Relaxed crystal structures

MnIrBe2 (Fm-3m), relaxed in r2SCAN:
{"group": "Fm-3m", "cell": {"a": 5.551}, "sites": [["Mn", "4a", 0, 0, 0], ["Ir", "4b", 0.5, 0.5, 0.5], ["Be", "8c", 0.25, 0.25, 0.25]]}

Mn3Ir (Pm-3m), relaxed in r2SCAN:
{"group": "Pm-3m", "cell": {"a": 3.817}, "sites": [["Ir", "1a", 0, 0, 0], ["Mn", "3c", 0, 0.5, 0.5]]}

Mn3IrBe (P4mm), relaxed in r2SCAN:
{"group": "P4mm", "cell": {"a": 4.01, "c": 4.111}, "sites": [["Mn", "1a", 0, 0, 0], ["Mn", "2c", 0.5, 0, 0.4817], ["Ir", "1b", 0.5, 0.5, 0.9467], ["Be", "1a", 0, 0, 0.4981]]}

Mn7Ir (Fm-3m), relaxed in r2SCAN:
{"group": "Fm-3m", "cell": {"a": 7.638}, "sites": [["Ir", "4a", 0, 0, 0], ["Mn", "4b", 0.5, 0.5, 0.5], ["Mn", "24d", 0, 0.25, 0.25]]}

Mn2Ir (Cmmm), relaxed in r2SCAN:
{"group": "Cmmm", "cell": {"a": 3.818, "b": 11.675, "c": 3.712}, "sites": [["Mn", "2a", 0, 0, 0], ["Mn", "2c", 0.5, 0, 0.5], ["Mn", "4j", 0, 0.1732, 0.5], ["Ir", "4i", 0, 0.3368, 0]]}

Mn3Ir (I4/mmm), relaxed in r2SCAN:
{"group": "I4/mmm", "cell": {"a": 3.794, "c": 7.751}, "sites": [["Ir", "2a", 0, 0, 0], ["Mn", "2b", 0, 0, 0.5], ["Mn", "4d", 0, 0.5, 0.25]]}

Mn3Ir (P63/mmc), relaxed in r2SCAN:
{"group": "P6_3/mmc", "cell": {"a": 5.433, "c": 4.42}, "sites": [["Ir", "2c", "1/3", "2/3", 0.25], ["Mn", "6h", 0.8305, 0.661, 0.25]]}

Mn3Ir (Cmcm), relaxed in r2SCAN:
{"group": "Cmcm", "cell": {"a": 5.482, "b": 9.271, "c": 8.839}, "sites": [["Mn", "4a", 0, 0, 0], ["Mn", "4c", 0, 0.3285, 0.25], ["Mn", "8d", 0.25, 0.25, 0], ["Mn", "8g", 0.2481, 0.571, 0.25], ["Ir", "4b", 0, 0.5, 0], ["Ir", "4c", 0, 0.8202, 0.25]]}

Mn3Ir (I4/mmm), relaxed in r2SCAN:
{"group": "I4/mmm", "cell": {"a": 3.821, "c": 15.248}, "sites": [["Ir", "4e", 0, 0, 0.123], ["Mn", "4c", 0, 0.5, 0], ["Mn", "4d", 0, 0.5, 0.25], ["Mn", "4e", 0, 0, 0.3774]]}
